Relaxed point defects in MnCo4Ge6 (I-42m)

Each is one defect in a periodic cell, named by the atoms that it adds and removes. Nearby atoms may have rearranged, and its site needn't be the most stable one. Unless it was free, the lattice is the bulk crystal's, which may come from another functional.

One Co vacancy (Co23Ge36Mn6, net moment 30.5 μB), relaxed in r2SCAN:
65
Lattice="-6.0773 0 8.5838 -6.0773 0 -8.5838 3.0386 -9.1159 4.2919" pbc="T T T"
Ge -5.072 -0.861 -6.093
Co -7.192 -1.101 -5.006
Co -4.926 -4.922 -4.945
Mn -3.031 -9.085 -4.258
Ge -6.086 -3.011 -4.314
Mn -3.025 -3.008 -4.255
Co -5.004 -1.036 -3.641
Ge -5.063 -5.045 -2.503
Ge -7.1 -1.008 -2.521
Ge -3.962 -8.089 -1.794
Ge -1.992 -4.082 -1.793
Ge -8.079 -4.044 -1.796
Ge -4.062 -2.018 -1.802
Co -4.094 -4.131 -0.669
Co -8.023 -1.954 -0.667
Co -1.958 -1.962 -0.683
Ge -2.949 -6.159 -0.056
Ge -0.087 -9.03 -0.041
Mn -6.031 -6.07 -0.005
Ge -6.057 -3.043 0.012
Mn -6.103 -0.012 0.023
Co -1.856 -4.214 0.632
Co -4.102 -8.022 0.657
Co -7.962 -4.164 0.668
Co -10.231 -1.88 0.657
Co -4.17 -1.898 0.654
Ge -10.068 -3.967 1.806
Ge -3.964 -4.046 1.753
Ge -8.138 -2.066 1.799
Ge -2.064 -2.087 1.765
Ge -2.073 -8.135 1.852
Ge -5.096 -7.053 2.485
Ge 0.974 -7.04 2.513
Ge -7.017 -5.125 2.493
Ge -0.949 -5.116 2.504
Ge -5.114 -0.984 2.505
Co -7.213 -7.216 3.635
Co -4.922 -4.943 3.615
Co -7.221 -1.105 3.638
Co -1.127 -7.208 3.66
Ge -6.042 -9.098 4.291
Ge 0.035 -9.115 4.312
Ge -9.093 -6.052 4.291
Ge -3.042 -6.093 4.295
Ge -6.098 -3.05 4.278
Mn -3.046 -3.035 4.274
Ge -3.036 -0.006 4.277
Co -1.082 -4.977 4.947
Co -4.975 -1.119 4.941
Co 1.104 -7.152 4.958
Co -5.039 -7.122 4.984
Co -7.1 -5.056 4.981
Ge -0.981 -7.074 6.103
Ge -5.016 -5.028 6.075
Ge -7.124 -0.98 6.053
Ge -7.198 -7.202 6.249
Ge -4.064 -8.104 6.8
Ge -4.045 -2.014 6.788
Co -1.941 -8.003 7.934
Co -4.086 -4.094 7.923
Mn -5.978 -5.989 8.531
Ge -3.026 -6.065 8.6
Ge -6.059 -2.999 8.596
Co -4.203 -7.967 9.23
Ge -2.092 -8.152 10.377

One Mn vacancy (Co24Ge36Mn5, net moment 25.3 μB), relaxed in r2SCAN:
65
Lattice="-6.0773 0 8.5838 -6.0773 0 -8.5838 3.0386 -9.1159 4.2919" pbc="T T T"
Ge -5.086 -0.989 -6.183
Co -7.165 -1.083 -5.004
Co -4.937 -4.949 -4.933
Ge -3.039 -6.177 -4.292
Ge -6.082 -3.033 -4.326
Mn -3.039 -3.043 -4.292
Ge -3.039 -0.008 -4.292
Co -4.971 -1.114 -3.661
Ge -5.064 -5.019 -2.484
Ge -7.059 -0.977 -2.528
Ge -4.031 -8.128 -1.879
Ge -2.038 -4.074 -1.795
Ge -8.148 -4.012 -1.801
Ge -4.078 -2.016 -1.798
Co -1.949 -8.04 -0.715
Co -2.034 -2.033 -0.675
Co -7.972 -1.891 -0.674
Co -4.112 -4.101 -0.645
Ge -6.077 -9.112 0
Mn -6.077 -6.075 0
Ge -3.034 -6.085 -0.015
Mn 0 -6.098 0
Ge -6.077 -3.028 0
Ge 0 -2.965 0
Ge -9.19 -0.001 -0.019
Ge -2.965 -0.001 0.019
Co -4.142 -8.003 0.629
Co -8.042 -4.101 0.645
Co -1.89 -4.194 0.665
Co -10.121 -2.033 0.675
Co -4.182 -1.891 0.674
Ge -2.054 -8.143 1.771
Ge -10.117 -4.074 1.795
Ge -4.006 -4.012 1.801
Ge -2.052 -2.066 1.772
Ge -8.077 -2.016 1.798
Ge -5.035 -7.074 2.478
Ge 0.99 -7.084 2.539
Ge -0.955 -5.13 2.504
Ge -7.09 -5.019 2.484
Ge -5.095 -0.977 2.528
Co -1.141 -7.222 3.633
Co -7.082 -7.087 3.595
Co -4.995 -4.992 3.622
Co -7.184 -1.114 3.661
Mn -3.039 -9.11 4.292
Ge -3.039 -6.073 4.292
Ge -6.073 -3.033 4.326
Mn -3.039 -3.026 4.292
Co -7.218 -4.949 4.933
Co -4.936 -7.222 4.951
Co 1.004 -7.087 4.989
Co -1.082 -4.992 4.962
Co -4.99 -1.083 5.004
Ge -7.067 -7.084 6.045
Ge -1.042 -7.074 6.106
Ge -5.122 -5.13 6.079
Ge -7.068 -0.989 6.183
Ge -4.023 -8.143 6.813
Ge -4.025 -2.066 6.812
Co -4.187 -4.194 7.918
Co -1.935 -8.003 7.955
Ge -3.043 -6.085 8.599
Co -4.128 -8.04 9.299
Ge -2.046 -8.128 10.462

One Ge vacancy (Co24Ge35Mn6, net moment 30.5 μB), relaxed in r2SCAN:
65
Lattice="-6.0773 0 8.5838 -6.0773 0 -8.5838 3.0386 -9.1159 4.2919" pbc="T T T"
Mn -6.066 -0.01 -8.551
Ge -5.087 -1.017 -6.053
Co -5.029 -5.029 -4.919
Co -7.18 -1.127 -4.915
Ge -3.036 -6.075 -4.258
Mn -3.067 -3.025 -4.265
Ge -6.093 -3.051 -4.215
Co -5.006 -1.13 -3.599
Ge -5.133 -5.157 -2.472
Ge -6.995 -0.93 -2.33
Ge -4.008 -8.176 -1.769
Ge -8.155 -4.031 -1.765
Ge -2.088 -4.029 -1.775
Ge -4.043 -2.054 -1.755
Co -1.946 -8.04 -0.649
Co -4.183 -4.216 -0.628
Co -8.088 -2.007 -0.638
Co -1.915 -1.899 -0.647
Mn -6.057 -6.109 0.035
Mn -0.032 -6.105 0.035
Ge -6.08 -2.991 0.019
Ge -0.016 -3.039 0.012
Ge -9.061 -0.005 0.036
Ge -0.035 -9.102 0.078
Ge -3.02 -6.137 0.08
Co -4.159 -8.074 0.687
Co -8.006 -4.171 0.702
Co -1.984 -4.109 0.671
Co -4.049 -2.047 0.705
Co -10.243 -1.933 0.688
Ge -4.059 -4.096 1.819
Ge -10.12 -4.043 1.839
Ge -8.131 -2.054 1.813
Ge -2.002 -2.002 1.807
Mn -1.989 -8.079 1.991
Ge -5.092 -0.994 2.432
Ge -5.04 -7.111 2.541
Ge 1.036 -7.108 2.501
Ge -7.054 -5.117 2.522
Ge -1.047 -5.031 2.515
Co -7.189 -7.202 3.641
Co -7.177 -1.086 3.627
Co -4.96 -4.983 3.669
Co -0.875 -6.962 3.775
Ge -0.155 -9.103 4.238
Ge -3.015 -6.251 4.268
Mn -3.051 -3.066 4.295
Ge -6.087 -3.045 4.291
Ge -3.044 -0.05 4.322
Co 1.205 -7.267 4.975
Co -5.061 -7.106 5.006
Co -7.164 -4.997 4.989
Co -1.188 -4.896 4.985
Co -4.983 -1.124 4.957
Ge -7.115 -7.087 6.123
Ge -0.936 -7.044 6.142
Ge -5.069 -5.057 6.128
Ge -7.065 -0.987 6.093
Ge -4.034 -8.144 6.734
Ge -4.057 -2.034 6.806
Co -1.949 -8.051 7.91
Co -4.142 -4.132 7.969
Ge -3.034 -6.092 8.591
Co -4.141 -8.015 9.235
Ge -2.048 -8.141 10.381
